Relaxed surfaces of NbScCoAl3 (P63mc)

Miller indices refer to the conventional cell with roughly a = 5.2 Å, c = 8.2 Å. A slab's termination, or an adsorbate's site, needn't be the most stable one. Unless it was free, the lattice is the bulk crystal's, which may come from another functional.

A (10-10) slab (18 Al, 6 Co, 6 Nb and 6 Sc atoms, net moment 13.2 μB), relaxed in r2SCAN:
36
Lattice="5.1989 0 0 0 8.0781 0 0 0 26.9063" pbc="T T F"
Al 2.599 5.969 7.391
Sc 0 7.532 7.545
Nb 0 4.518 7.762
Al 1.288 2.033 8.172
Al 3.911 2.033 8.172
Co 2.599 0.033 8.888
Co 2.599 4.019 8.923
Al 1.32 6.091 9.699
Al 3.879 6.091 9.699
Al 2.599 2.007 10.431
Nb 0 0.491 10.475
Sc 0 3.559 10.506
Nb 2.599 4.523 11.951
Al 0 6.096 11.963
Sc 2.599 7.578 11.972
Al 1.299 2.03 12.705
Al 3.9 2.03 12.705
Co 0 4.054 13.429
Co 0 0.015 13.477
Al 1.299 6.069 14.201
Al 3.9 6.069 14.201
Al 0 2.057 14.944
Sc 2.599 3.539 14.934
Nb 2.599 0.484 14.955
Nb 0 4.53 16.431
Sc 0 7.598 16.4
Al 2.599 6.046 16.475
Al 1.32 2.052 17.208
Al 3.879 2.052 17.208
Co 2.599 4.072 18.019
Co 2.599 8.058 17.984
Al 1.288 6.072 18.734
Al 3.911 6.072 18.734
Nb 0 0.479 19.145
Sc 0 3.493 19.362
Al 2.599 1.93 19.516

A (20-21) slab (30 Al, 10 Co, 10 Nb and 10 Sc atoms, net moment 18.5 μB), relaxed in r2SCAN with the first 20 atoms held:
60
Lattice="5.1989 0 0 2.5994 16.7719 0 0 0 25.2457" pbc="T T F"
Co 5.199 15.564 10.703
Al 2.599 5.034 10.889
Sc 2.599 10.783 10.929
Al 3.903 13.421 10.883
Al 6.495 13.421 10.883
Sc 5.199 6.489 11.29
Co 2.599 2.682 11.787
Nb 2.599 15.634 12.28
Nb 5.199 11.34 12.642
Al 2.599 0.339 12.688
Al 3.896 8.723 12.694
Al 6.502 8.723 12.694
Co 2.599 6.573 12.871
Sc 5.199 1.793 13.097
Al 1.303 4.431 13.051
Al 3.896 4.431 13.051
Al 2.599 12.815 13.057
Sc 5.199 14.271 13.459
Co 2.599 10.464 13.956
Nb 5.199 6.644 14.449
Al 5.199 1.284 8.135
Co 5.199 3.687 8.234
Al 3.882 9.849 8.391
Al 6.515 9.849 8.391
Nb 5.199 16.579 8.411
Al 5.199 13.87 8.524
Al 1.282 5.715 8.641
Al 3.917 5.715 8.641
Nb 2.599 12.369 8.575
Sc 2.599 2.92 8.749
Co 5.199 7.773 8.915
Sc 2.599 15.398 9.163
Co 5.199 11.669 9.553
Nb 2.599 7.784 9.963
Nb 5.199 3.509 10.467
Al 1.282 0.945 10.554
Al 3.917 0.945 10.554
Al 5.199 9.426 10.583
Nb 2.599 2.365 14.787
Al 2.599 8.131 14.855
Al 3.883 16.527 14.895
Al 6.515 16.527 14.895
Co 2.599 14.364 15.03
Al 5.199 3.716 15.18
Sc 5.199 9.624 15.228
Al 3.916 12.227 15.21
Al 6.482 12.227 15.21
Sc 2.599 5.344 15.63
Co 5.199 1.489 16.219
Nb 5.199 14.484 16.536
Co 5.199 5.588 16.686
Nb 2.599 10.212 16.76
Al 1.296 7.628 17.113
Al 3.903 7.628 17.113
Al 2.599 15.891 17.13
Sc 2.599 0.688 17.333
Al 1.291 3.372 17.371
Al 3.908 3.372 17.371
Al 5.199 11.586 17.481
Sc 2.599 13.1 17.64

A (10-11) slab (18 Al, 6 Co, 6 Nb and 6 Sc atoms, net moment 15.6 μB), relaxed in r2SCAN with the first 12 atoms held:
36
Lattice="5.1989 0 0 2.5994 9.2481 0 0 0 26.1244" pbc="T T F"
Al 1.303 2.74 11.383
Al 3.896 2.74 11.383
Co 2.599 4.864 11.71
Al 3.896 6.996 12.042
Al 6.502 6.996 12.042
Nb 2.599 0.304 12.605
Nb 5.199 4.563 13.26
Al 5.199 1.641 13.355
Co 2.599 8.393 13.677
Al 2.599 5.903 14.003
Sc 2.599 2.962 14.086
Sc 5.199 7.221 14.742
Al 3.945 4.981 7.463
Al 6.453 4.981 7.463
Co 5.199 6.974 8.121
Al 3.878 9.162 8.159
Al 6.519 9.162 8.159
Nb 5.199 2.409 8.775
Nb 2.599 6.756 9.135
Al 2.599 3.792 9.35
Co 2.599 1.365 9.697
Sc 5.199 5.118 10.162
Al 5.199 8.172 10.154
Sc 5.199 0.151 10.86
Al 1.313 0.553 15.324
Al 3.886 0.553 15.324
Co 5.199 2.649 15.711
Al 3.908 4.782 15.956
Al 6.489 4.782 15.956
Nb 2.599 7.447 16.453
Nb 2.599 2.474 17.136
Al 5.199 8.664 17.446
Co 5.199 6.263 17.507
Sc 5.199 0.892 17.891
Al 5.199 3.773 18.053
Sc 2.599 5.371 18.453

A (11-22) slab (30 Al, 10 Co, 10 Nb and 10 Sc atoms, net moment 16.2 μB), relaxed in r2SCAN with the first 22 atoms held:
60
Lattice="9.0047 0 0 0 9.6065 0 0 0 25.0002" pbc="T T F"
Co 0 0.583 10.727
Al 3.754 2.99 10.726
Al 8.256 2.986 10.732
Co 4.502 5.386 10.727
Al 0.748 7.793 10.726
Al 5.251 7.789 10.732
Nb 6.003 0.996 10.993
Nb 7.504 5.8 10.993
Al 1.497 2.285 11.822
Al 3.006 7.088 11.822
Sc 6.003 3.555 12.639
Sc 7.504 8.358 12.639
Al 3.754 1.579 12.918
Al 8.256 1.583 12.912
Co 0 3.98 12.912
Al 0.748 6.383 12.918
Al 5.251 6.387 12.912
Co 4.502 8.783 12.912
Nb 3.002 4.393 13.178
Nb 1.501 9.196 13.178
Al 5.999 0.878 14.008
Al 7.508 5.681 14.008
Al 3.009 0.468 7.615
Al 1.493 5.271 7.615
Sc 7.517 1.474 8.368
Sc 5.99 6.277 8.368
Al 3.669 4.297 8.495
Al 8.327 4.334 8.512
Al 0.834 9.101 8.495
Al 5.18 9.137 8.512
Co 4.544 1.863 8.802
Co 8.964 6.666 8.802
Nb 1.475 2.338 8.886
Nb 3.027 7.142 8.886
Al 6.005 3.672 9.646
Al 7.503 8.475 9.646
Sc 2.985 0.116 10.521
Sc 1.518 4.919 10.521
Sc 1.488 2.162 14.829
Sc 3.014 6.965 14.829
Al 3.762 0.114 15.075
Al 8.236 0.054 15.06
Al 0.741 4.917 15.075
Al 5.271 4.857 15.06
Co 4.386 2.506 15.26
Co 0.116 7.309 15.26
Nb 7.535 2.982 15.39
Nb 5.972 7.785 15.39
Al 3.029 4.426 16.316
Al 1.473 9.229 16.316
Co 8.858 1.492 16.882
Co 4.649 6.295 16.882
Sc 6.041 0.797 17.008
Sc 7.466 5.6 17.008
Nb 3.17 1.774 17.234
Nb 1.332 6.577 17.234
Al 5.354 3.596 17.335
Al 8.153 8.399 17.335
Al 0.708 3.69 17.431
Al 3.795 8.493 17.431

A (21-30) slab (36 Al, 12 Co, 12 Nb and 12 Sc atoms, net moment 24 μB), relaxed in r2SCAN:
72
Lattice="8.0781 0 0 0 13.7549 0 0 0 26.237" pbc="T T F"
Al 5.843 10.653 7.625
Al 1.748 8.825 7.936
Sc 7.545 12.805 8.425
Al 2.167 11.321 8.582
Nb 4.535 12.89 8.684
Al 6.021 1.509 9.074
Al 6.183 8.492 9.116
Co 4.052 9.791 9.075
Co 0.016 10.161 9.125
Sc 3.506 7.047 9.425
Al 2.019 13.722 9.462
Nb 0.484 7.069 9.684
Sc 7.575 3.855 9.987
Nb 4.539 3.74 10.174
Al 6.003 10.857 10.151
Al 2.049 2.424 10.297
Al 2.038 9.427 10.396
Co 4.042 0.954 10.542
Co 0.062 0.929 10.581
Al 6.039 6.334 10.622
Al 2.047 4.927 10.898
Al 6.098 13.308 10.943
Nb 0.457 11.771 11.156
Sc 3.553 11.803 11.278
Al 6.109 1.961 11.667
Nb 4.517 8.882 11.708
Sc 7.591 8.873 11.763
Al 2.06 0.488 12.013
Al 2.06 7.377 11.993
Co 0.02 5.888 12.103
Co 4.064 5.892 12.122
Al 6.089 4.427 12.467
Al 6.086 11.369 12.71
Nb 0.5 2.925 12.77
Sc 3.569 2.95 12.801
Al 2.037 9.831 12.981
Al 6.076 6.871 13.256
Sc 7.608 13.753 13.436
Nb 4.539 0.023 13.467
Al 2.047 5.333 13.527
Al 2.05 12.276 13.77
Co 0.025 10.81 14.115
Co 4.059 10.815 14.134
Al 6.099 2.459 14.224
Al 6.099 9.325 14.244
Nb 0.478 7.821 14.529
Sc 3.552 7.83 14.474
Al 2.07 0.986 14.57
Sc 7.592 4.899 14.959
Nb 4.496 4.931 15.081
Al 2.059 3.394 15.294
Al 6.086 11.776 15.339
Al 2 10.368 15.615
Co 0.003 1.993 15.695
Co 4.101 2.019 15.656
Al 6.077 7.275 15.841
Al 6.088 0.524 15.94
Al 1.964 5.846 16.086
Nb 0.5 12.963 16.063
Sc 3.536 12.848 16.25
Nb 4.523 9.633 16.553
Al 6.058 2.98 16.775
Sc 7.545 9.655 16.812
Co 4.056 6.542 17.112
Al 2.144 8.211 17.121
Al 1.981 1.438 17.163
Co 0.013 6.912 17.162
Nb 0.496 3.812 17.553
Al 6.206 5.381 17.655
Sc 3.506 3.898 17.812
Al 5.787 7.878 18.301
Al 1.804 6.05 18.612
